Relaxed structures: Fm-3m LiBr(100) on P41212 MgAs4(101)

6 cells of LiBr(100) on 1 of MgAs4(101), with [001] along [010]; the film is strained by +2.5% and −0.8% in the plane and −0.3% along its normal. The learned potential PET-MAD placed the film on the substrate, for up to three pairs of terminations. DFT then relaxed up to 6 Å on each side of the interface, with the rest of the substrate held and the rest of the film rigid, and the same atoms of each slab alone.

The interface (80 As, 42 Br, 42 Li and 20 Mg atoms), relaxed in r2SCAN+rVV10:
184
Lattice="5.4005 0 0 0 16.7407 0 0 0 57.6" pbc="T T F"
As 3.872 11.186 6.96
As 1.795 9.969 7.552
Mg 3.457 13.554 7.819
As 3.459 7.028 7.908
As 4.967 15.616 8.021
As 3.13 0.375 8.633
Mg 1.839 5.092 8.614
As 0.053 11.122 8.904
As 4.634 2.116 9.393
As 1.461 13.088 9.448
As 5.028 6.156 9.526
As 2.585 8.676 9.473
As 2.719 3.311 10.186
As 0.229 14.995 10.277
As 0.662 7.936 10.798
As 2.185 16.362 10.806
Mg 4.372 10.046 11.165
As 3.651 5.218 11.353
As 2.756 12.34 11.392
Mg 0.918 1.871 11.568
Mg 3.713 14.766 12.376
As 0.124 4.321 12.527
As 0.946 11.466 12.758
Mg 1.634 6.549 12.926
As 4.862 0.358 13.179
As 3.238 8.728 13.179
As 3.061 1.871 13.793
As 5.277 13.215 14.065
As 1.754 14.674 14.517
As 4.455 3.734 14.631
As 5.04 7.905 14.589
As 2.34 10.503 14.558
As 2.577 5.192 15.083
As 0.361 16.536 15.355
As 2.162 1.309 15.969
As 0.538 9.679 15.969
Mg 4.334 11.858 16.222
As 3.646 6.942 16.39
As 2.824 14.087 16.62
Mg 1.066 3.671 16.759
Mg 3.766 16.479 17.5
As 0.124 6.063 17.639
As 0.946 13.208 17.869
Mg 1.634 8.292 18.037
As 4.862 2.1 18.291
As 3.238 10.47 18.291
As 3.061 3.614 18.905
As 5.277 14.957 19.176
As 1.754 16.416 19.629
As 4.455 5.476 19.743
As 5.04 9.647 19.701
As 2.34 12.245 19.67
As 2.577 6.935 20.195
As 0.361 1.537 20.466
As 2.162 3.051 21.081
As 0.538 11.422 21.081
Mg 4.334 13.6 21.334
As 3.646 8.684 21.502
As 2.824 15.829 21.732
Mg 1.066 5.413 21.871
Mg 3.766 1.48 22.612
As 0.124 7.805 22.751
As 0.946 14.95 22.981
Mg 1.634 10.034 23.149
As 4.862 3.843 23.402
As 3.238 12.213 23.403
As 3.061 5.356 24.017
As 5.277 16.699 24.288
As 1.754 1.417 24.74
As 5.04 11.389 24.813
As 2.34 13.987 24.782
As 4.455 7.218 24.854
As 2.577 8.677 25.307
As 0.361 3.28 25.578
As 2.162 4.793 26.192
As 0.538 13.164 26.192
Mg 4.334 15.342 26.446
As 3.646 10.426 26.614
As 2.887 0.853 26.819
Mg 1.022 7.115 26.988
Mg 3.641 3.251 27.877
As 0.099 9.565 27.946
As 1.047 16.704 28.111
Mg 1.709 11.892 28.161
As 3.377 14.041 28.599
As 4.987 5.5 28.664
As 2.998 6.863 29.033
As 0.05 1.795 29.317
As 5.342 13.297 29.819
As 4.228 8.772 29.863
As 2.479 15.823 29.956
As 2.01 2.993 30.091
As 2.753 10.712 30.304
As 0.603 4.816 30.841
Mg 4.692 0.264 31.269
As 2.42 6.398 31.308
As 0.837 14.845 31.43
As 4.469 11.904 31.604
Mg 0.548 8.106 31.794
As 1.104 10.63 32.095
Br 0.27 1.531 33.537
Li 0.253 4.285 33.591
Br 0.384 7.065 34.237
Br 3.238 15.678 34.184
Br 3.082 4.275 34.309
Li 3.317 12.66 34.251
Li 3.183 1.653 34.432
Li 0.581 15.472 34.352
Li 3.124 6.972 34.451
Br 3.432 9.912 34.529
Li 0.773 10.333 34.725
Br 0.603 12.915 34.715
Br 3.234 1.631 37.028
Li 3.218 4.407 36.989
Li 3.275 15.583 36.993
Br 0.512 4.373 37.096
Br 3.221 7.131 37.083
Li 3.336 10.04 37.137
Br 0.562 15.759 37.065
Li 0.525 7.141 37.186
Br 0.619 9.922 37.208
Li 0.588 12.947 37.234
Br 3.289 12.853 37.177
Li 0.534 1.726 37.279
Br 0.559 1.639 39.839
Li 3.259 1.639 39.839
Li 0.559 4.429 39.839
Br 3.259 4.429 39.839
Br 0.559 7.219 39.839
Li 3.259 7.219 39.839
Li 0.559 10.01 39.839
Br 3.259 10.01 39.839
Br 0.559 12.8 39.839
Li 3.259 12.8 39.839
Li 0.559 15.59 39.839
Br 3.259 15.59 39.839
Li 0.559 1.639 42.551
Br 3.259 1.639 42.551
Br 0.559 4.429 42.551
Li 3.259 4.429 42.551
Li 0.559 7.219 42.551
Br 3.259 7.219 42.551
Br 0.559 10.01 42.551
Li 3.259 10.01 42.551
Li 0.559 12.8 42.551
Br 3.259 12.8 42.551
Br 0.559 15.59 42.551
Li 3.259 15.59 42.551
Br 0.559 1.639 45.264
Li 3.259 1.639 45.264
Li 0.559 4.429 45.264
Br 3.259 4.429 45.264
Br 0.559 7.219 45.264
Li 3.259 7.219 45.264
Li 0.559 10.01 45.264
Br 3.259 10.01 45.264
Br 0.559 12.8 45.264
Li 3.259 12.8 45.264
Li 0.559 15.59 45.264
Br 3.259 15.59 45.264
Br 3.261 1.637 47.933
Br 0.561 4.427 47.933
Br 3.261 7.217 47.933
Br 0.561 10.007 47.933
Br 3.261 12.797 47.933
Br 0.561 15.587 47.933
Li 0.57 1.649 48.015
Li 3.271 4.439 48.015
Li 0.57 7.229 48.015
Li 3.271 10.019 48.015
Li 0.57 12.809 48.015
Li 3.271 15.599 48.015
Li 3.258 1.643 50.488
Li 0.557 4.434 50.488
Li 3.258 7.224 50.488
Li 0.557 10.014 50.488
Li 3.258 12.804 50.488
Li 0.557 15.594 50.488
Br 0.558 1.638 50.717
Br 3.258 4.428 50.717
Br 0.558 7.218 50.717
Br 3.258 10.008 50.717
Br 0.558 12.798 50.717
Br 3.258 15.588 50.717

The strained slab of Fm-3m LiBr(100) alone (42 Br and 42 Li atoms), relaxed in r2SCAN+rVV10:
84
Lattice="5.4005 0 0 0 16.7407 0 0 0 30.24" pbc="T T F"
Br 0.651 1.699 6.957
Br 3.348 4.489 6.954
Br 0.647 7.28 6.954
Br 3.351 10.07 6.954
Br 0.65 12.859 6.956
Br 3.356 15.649 6.955
Li 3.35 1.704 7.193
Li 0.656 4.501 7.192
Li 3.368 7.29 7.193
Li 0.649 10.077 7.193
Li 3.337 12.86 7.193
Li 0.639 15.657 7.191
Li 0.65 1.709 9.642
Li 3.35 4.493 9.64
Li 0.65 7.286 9.644
Li 3.352 10.073 9.646
Li 0.65 12.871 9.644
Li 3.348 15.655 9.642
Br 3.35 1.701 9.741
Br 0.65 4.491 9.741
Br 3.347 7.281 9.742
Br 0.65 10.07 9.742
Br 3.352 12.861 9.742
Br 0.653 15.65 9.741
Br 0.649 1.702 12.409
Li 3.349 1.702 12.409
Li 0.649 4.492 12.409
Br 3.349 4.492 12.409
Br 0.649 7.282 12.409
Li 3.349 7.282 12.409
Li 0.649 10.072 12.409
Br 3.349 10.072 12.409
Br 0.649 12.862 12.409
Li 3.349 12.862 12.409
Li 0.649 15.652 12.409
Br 3.349 15.652 12.409
Li 0.649 1.702 15.121
Br 3.349 1.702 15.121
Br 0.649 4.492 15.121
Li 3.349 4.492 15.121
Li 0.649 7.282 15.121
Br 3.349 7.282 15.121
Br 0.649 10.072 15.121
Li 3.349 10.072 15.121
Li 0.649 12.862 15.121
Br 3.349 12.862 15.121
Br 0.649 15.652 15.121
Li 3.349 15.652 15.121
Br 0.649 1.702 17.833
Li 3.349 1.702 17.833
Li 0.649 4.492 17.833
Br 3.349 4.492 17.833
Br 0.649 7.282 17.833
Li 3.349 7.282 17.833
Li 0.649 10.072 17.833
Br 3.349 10.072 17.833
Br 0.649 12.862 17.833
Li 3.349 12.862 17.833
Li 0.649 15.652 17.833
Br 3.349 15.652 17.833
Br 3.351 1.699 20.503
Br 0.651 4.489 20.503
Br 3.351 7.279 20.503
Br 0.651 10.069 20.503
Br 3.351 12.859 20.503
Br 0.651 15.649 20.503
Li 0.66 1.711 20.585
Li 3.361 4.501 20.585
Li 0.66 7.291 20.585
Li 3.361 10.081 20.585
Li 0.66 12.871 20.585
Li 3.361 15.662 20.585
Li 3.348 1.706 23.057
Li 0.648 4.496 23.057
Li 3.348 7.286 23.057
Li 0.648 10.076 23.057
Li 3.348 12.866 23.057
Li 0.648 15.656 23.057
Br 0.648 1.7 23.286
Br 3.348 4.49 23.286
Br 0.648 7.28 23.286
Br 3.348 10.07 23.286
Br 0.648 12.86 23.286
Br 3.348 15.65 23.286

The interface (80 As, 42 Br, 42 Li and 20 Mg atoms), relaxed in r2SCAN+rVV10:
184
Lattice="5.4005 0 0 0 16.7407 0 0 0 57.6" pbc="T T F"
As 5.225 2.978 7.062
Mg 0.984 0.729 7.347
As 3.163 6.896 7.794
As 4.896 15.334 7.848
Mg 1.516 4.723 8.078
As 0.354 9.462 8.262
As 3.266 0.215 8.615
As 5.265 11.658 8.745
As 1.867 12.971 9.187
As 4.599 2.192 9.291
As 4.891 6.103 9.304
As 2.426 8.657 9.305
As 2.619 3.394 10.021
As 0.437 14.798 10.034
As 0.49 7.893 10.614
As 2.222 16.315 10.718
Mg 4.312 10.128 10.939
As 3.618 5.212 11.21
As 2.816 12.314 11.319
Mg 1.041 1.891 11.512
Mg 3.815 14.707 12.182
As 0.124 4.321 12.37
As 0.946 11.466 12.6
Mg 1.634 6.549 12.769
As 4.862 0.358 13.022
As 3.238 8.728 13.022
As 3.061 1.871 13.636
As 5.277 13.215 13.907
As 5.04 7.905 14.432
As 2.34 10.503 14.401
As 1.754 14.674 14.36
As 4.455 3.734 14.474
As 2.577 5.192 14.926
As 0.361 16.536 15.198
As 2.162 1.309 15.812
As 0.538 9.679 15.812
Mg 4.334 11.858 16.065
As 3.646 6.942 16.233
As 2.824 14.087 16.463
Mg 1.066 3.671 16.602
Mg 3.766 16.479 17.343
As 0.124 6.063 17.482
As 0.946 13.208 17.712
Mg 1.634 8.292 17.88
As 4.862 2.1 18.133
As 3.238 10.47 18.134
As 3.061 3.614 18.748
As 5.277 14.957 19.019
As 5.04 9.647 19.544
As 2.34 12.245 19.513
As 1.754 16.416 19.471
As 4.455 5.476 19.585
As 2.577 6.935 20.038
As 0.361 1.537 20.309
As 2.162 3.051 20.924
As 0.538 11.422 20.923
Mg 4.334 13.6 21.177
As 3.646 8.684 21.345
As 2.824 15.829 21.575
Mg 1.066 5.413 21.714
Mg 3.766 1.48 22.455
As 0.124 7.805 22.594
As 0.946 14.95 22.824
Mg 1.634 10.034 22.992
As 4.862 3.843 23.245
As 3.238 12.213 23.245
As 3.061 5.356 23.859
As 5.277 16.699 24.131
As 1.754 1.417 24.583
As 2.34 13.987 24.625
As 4.455 7.218 24.697
As 5.04 11.389 24.656
As 2.577 8.677 25.149
As 0.361 3.28 25.421
As 2.162 4.793 26.035
As 0.538 13.164 26.035
Mg 4.334 15.342 26.288
As 3.646 10.426 26.457
As 2.849 0.806 26.659
Mg 1.119 7.168 26.898
Mg 3.747 3.254 27.521
As 0.105 9.562 27.75
As 0.944 16.67 27.845
Mg 1.637 11.721 28.109
As 4.916 5.564 28.378
As 3.209 13.949 28.529
As 5.301 1.738 29.014
As 3.13 7.098 29.015
As 1.845 3.008 29.689
As 5.188 13.248 29.846
As 2.233 15.804 29.767
As 4.519 8.947 29.889
As 2.523 10.26 30.385
As 0.544 4.971 30.505
As 3.116 12.458 30.855
Mg 4.271 0.45 31.018
As 2.188 6.621 31.187
As 0.491 15.049 31.299
As 2.618 2.26 31.818
Mg 3.691 4.567 31.941
Br 0.333 12.656 34.33
Br 3.064 15.498 34.26
Li 2.8 1.415 34.445
Br 0.354 7.197 34.393
Br 3.063 9.97 34.398
Li 0.399 15.302 34.358
Br 0.167 1.628 34.508
Li 0.365 9.914 34.531
Li 3.023 12.712 34.51
Br 3.18 4.632 34.565
Li 3.035 7.354 34.56
Li 0.512 4.267 34.711
Li 3.061 15.557 37.021
Li 0.28 1.52 37.109
Br 2.988 1.606 37.142
Li 0.353 7.221 37.087
Li 3.062 9.992 37.091
Li 0.345 12.747 37.067
Br 3.046 12.781 37.127
Br 0.35 15.518 37.086
Br 0.394 4.426 37.22
Br 3.057 7.234 37.199
Br 0.357 9.99 37.161
Li 3.104 4.426 37.258
Br 0.355 1.618 39.859
Li 3.055 1.618 39.859
Li 0.355 4.408 39.859
Br 3.055 4.408 39.859
Br 0.355 7.198 39.859
Li 3.055 7.198 39.859
Li 0.355 9.988 39.859
Br 3.055 9.988 39.859
Br 0.355 12.778 39.859
Li 3.055 12.778 39.859
Li 0.355 15.569 39.859
Br 3.055 15.569 39.859
Li 0.355 1.618 42.571
Br 3.055 1.618 42.571
Br 0.355 4.408 42.571
Li 3.055 4.408 42.571
Li 0.355 7.198 42.571
Br 3.055 7.198 42.571
Br 0.355 9.988 42.571
Li 3.055 9.988 42.571
Li 0.355 12.778 42.571
Br 3.055 12.778 42.571
Br 0.355 15.569 42.571
Li 3.055 15.569 42.571
Br 0.355 1.618 45.283
Li 3.055 1.618 45.283
Li 0.355 4.408 45.283
Br 3.055 4.408 45.283
Br 0.355 7.198 45.283
Li 3.055 7.198 45.283
Li 0.355 9.988 45.283
Br 3.055 9.988 45.283
Br 0.355 12.778 45.283
Li 3.055 12.778 45.283
Li 0.355 15.569 45.283
Br 3.055 15.569 45.283
Li 0.367 1.627 48.035
Br 3.058 1.615 47.953
Br 0.358 4.405 47.953
Li 3.067 4.418 48.035
Li 0.367 7.208 48.035
Br 3.058 7.196 47.953
Br 0.358 9.986 47.953
Li 3.067 9.998 48.035
Li 0.367 12.788 48.035
Br 3.058 12.776 47.953
Br 0.358 15.566 47.953
Li 3.067 15.578 48.035
Li 3.054 1.622 50.507
Li 0.354 4.412 50.507
Li 3.054 7.203 50.507
Li 0.354 9.993 50.507
Li 3.054 12.783 50.507
Li 0.354 15.573 50.507
Br 0.354 1.616 50.736
Br 3.054 4.407 50.736
Br 0.354 7.197 50.736
Br 3.054 9.987 50.736
Br 0.354 12.777 50.736
Br 3.054 15.567 50.736

The interface (80 As, 42 Br, 42 Li and 20 Mg atoms), relaxed in r2SCAN+rVV10:
184
Lattice="5.4005 0 0 0 16.7407 0 0 0 60.48" pbc="T T F"
As 2.727 11.037 7.826
Mg 4.22 9.069 8.549
As 1.197 9.936 9.285
Mg 3.658 12.963 9.391
As 3.239 6.933 9.723
As 4.88 15.348 9.695
As 3.118 0.174 10.316
As 5.343 11.444 10.71
As 5.087 6.097 11.091
As 2.398 8.735 11.123
As 1.705 12.967 11.22
As 4.491 1.956 11.255
As 2.69 3.366 11.636
As 0.285 14.821 11.916
As 0.562 7.895 12.47
As 2.109 16.323 12.475
Mg 4.353 10.053 12.771
As 3.65 5.179 12.905
As 2.854 12.335 13.239
Mg 1.023 1.908 13.273
Mg 3.733 14.776 14.021
As 0.124 4.321 14.173
As 0.946 11.466 14.403
Mg 1.634 6.549 14.571
As 4.862 0.358 14.824
As 3.238 8.728 14.824
As 3.061 1.871 15.438
As 5.277 13.215 15.71
As 5.04 7.905 16.235
As 2.34 10.503 16.204
As 1.754 14.674 16.162
As 4.455 3.734 16.276
As 2.577 5.192 16.729
As 0.361 16.536 17
As 2.162 1.309 17.614
As 0.538 9.679 17.614
Mg 4.334 11.858 17.867
As 3.646 6.942 18.035
As 2.824 14.087 18.265
Mg 1.066 3.671 18.405
Mg 3.766 16.479 19.145
As 0.124 6.063 19.285
As 0.946 13.208 19.515
Mg 1.634 8.292 19.683
As 4.862 2.1 19.936
As 3.238 10.47 19.936
As 3.061 3.614 20.55
As 5.277 14.957 20.822
As 5.04 9.647 21.347
As 2.34 12.245 21.315
As 1.754 16.416 21.274
As 4.455 5.476 21.388
As 2.577 6.935 21.84
As 0.361 1.537 22.112
As 2.162 3.051 22.726
As 0.538 11.422 22.726
Mg 4.334 13.6 22.979
As 3.646 8.684 23.147
As 2.824 15.829 23.377
Mg 1.066 5.413 23.517
Mg 3.766 1.48 24.257
As 0.124 7.805 24.396
As 0.946 14.95 24.626
Mg 1.634 10.034 24.795
As 4.862 3.843 25.048
As 3.238 12.213 25.048
As 3.061 5.356 25.662
As 5.277 16.699 25.933
As 1.754 1.417 26.386
As 2.34 13.987 26.427
As 4.455 7.218 26.5
As 5.04 11.389 26.458
As 2.577 8.677 26.952
As 0.361 3.28 27.224
As 2.162 4.793 27.838
As 0.538 13.164 27.838
Mg 4.334 15.342 28.091
As 3.646 10.426 28.259
As 2.83 0.822 28.484
Mg 1.052 7.109 28.637
Mg 3.758 3.228 29.351
As 0.156 9.53 29.449
As 0.938 16.71 29.733
Mg 1.602 11.816 29.931
As 3.156 14.027 30.187
As 4.924 5.491 30.257
As 3.064 6.981 30.749
As 5.329 1.711 31.116
As 1.751 3.099 31.421
As 4.434 8.87 31.473
As 5.014 13.238 31.518
As 2.312 15.834 31.578
As 2.526 10.384 32.067
As 0.466 4.886 32.468
As 0.363 15.106 32.903
As 2.396 6.336 32.976
Mg 0.903 8.427 33.291
As 3.876 11.981 33.309
As 0.517 10.915 33.954
Mg 1.654 13.261 34.169
Br 0.433 7.262 36.067
Br 3.171 15.484 36.096
Br 0.477 1.644 36.18
Li 3.15 7.052 36.169
Li 0.416 15.777 36.196
Li 0.453 4.352 36.307
Br 3.164 4.387 36.255
Li 3.174 1.706 36.355
Br 3.188 10.046 36.437
Li 0.488 10.002 36.453
Br 0.623 13.061 36.648
Li 3.467 12.642 36.694
Li 3.191 4.452 38.948
Br 3.2 1.648 38.992
Li 0.5 1.67 38.958
Br 0.491 4.462 38.99
Li 0.488 7.249 39.031
Br 3.19 7.199 38.986
Li 3.201 9.924 39.037
Li 3.199 15.638 38.976
Br 0.504 10.007 39.085
Br 0.504 15.714 39.073
Br 3.266 12.871 39.168
Li 0.582 12.976 39.215
Br 0.517 1.667 41.761
Li 3.217 1.667 41.761
Li 0.517 4.457 41.761
Br 3.217 4.457 41.761
Br 0.517 7.247 41.761
Li 3.217 7.247 41.761
Li 0.517 10.037 41.761
Br 3.217 10.037 41.761
Br 0.517 12.828 41.761
Li 3.217 12.828 41.761
Li 0.517 15.618 41.761
Br 3.217 15.618 41.761
Li 0.517 1.667 44.473
Br 3.217 1.667 44.473
Br 0.517 4.457 44.473
Li 3.217 4.457 44.473
Li 0.517 7.247 44.473
Br 3.217 7.247 44.473
Br 0.517 10.037 44.473
Li 3.217 10.037 44.473
Li 0.517 12.828 44.473
Br 3.217 12.828 44.473
Br 0.517 15.618 44.473
Li 3.217 15.618 44.473
Br 0.517 1.667 47.186
Li 3.217 1.667 47.186
Li 0.517 4.457 47.186
Br 3.217 4.457 47.186
Br 0.517 7.247 47.186
Li 3.217 7.247 47.186
Li 0.517 10.037 47.186
Br 3.217 10.037 47.186
Br 0.517 12.828 47.186
Li 3.217 12.828 47.186
Li 0.517 15.618 47.186
Br 3.217 15.618 47.186
Li 0.529 1.676 49.937
Br 3.22 1.664 49.855
Br 0.519 4.454 49.855
Li 3.229 4.467 49.937
Br 3.22 7.245 49.855
Li 0.529 7.257 49.937
Br 0.519 10.035 49.855
Li 3.229 10.047 49.937
Li 0.529 12.837 49.937
Br 3.22 12.825 49.855
Br 0.519 15.615 49.855
Li 3.229 15.627 49.937
Li 3.216 1.671 52.41
Li 0.516 4.462 52.41
Li 3.216 7.252 52.41
Li 0.516 10.042 52.41
Li 3.216 12.832 52.41
Li 0.516 15.622 52.41
Br 0.516 1.665 52.639
Br 3.216 4.455 52.639
Br 0.516 7.246 52.639
Br 3.216 10.036 52.639
Br 0.516 12.826 52.639
Br 3.216 15.616 52.639
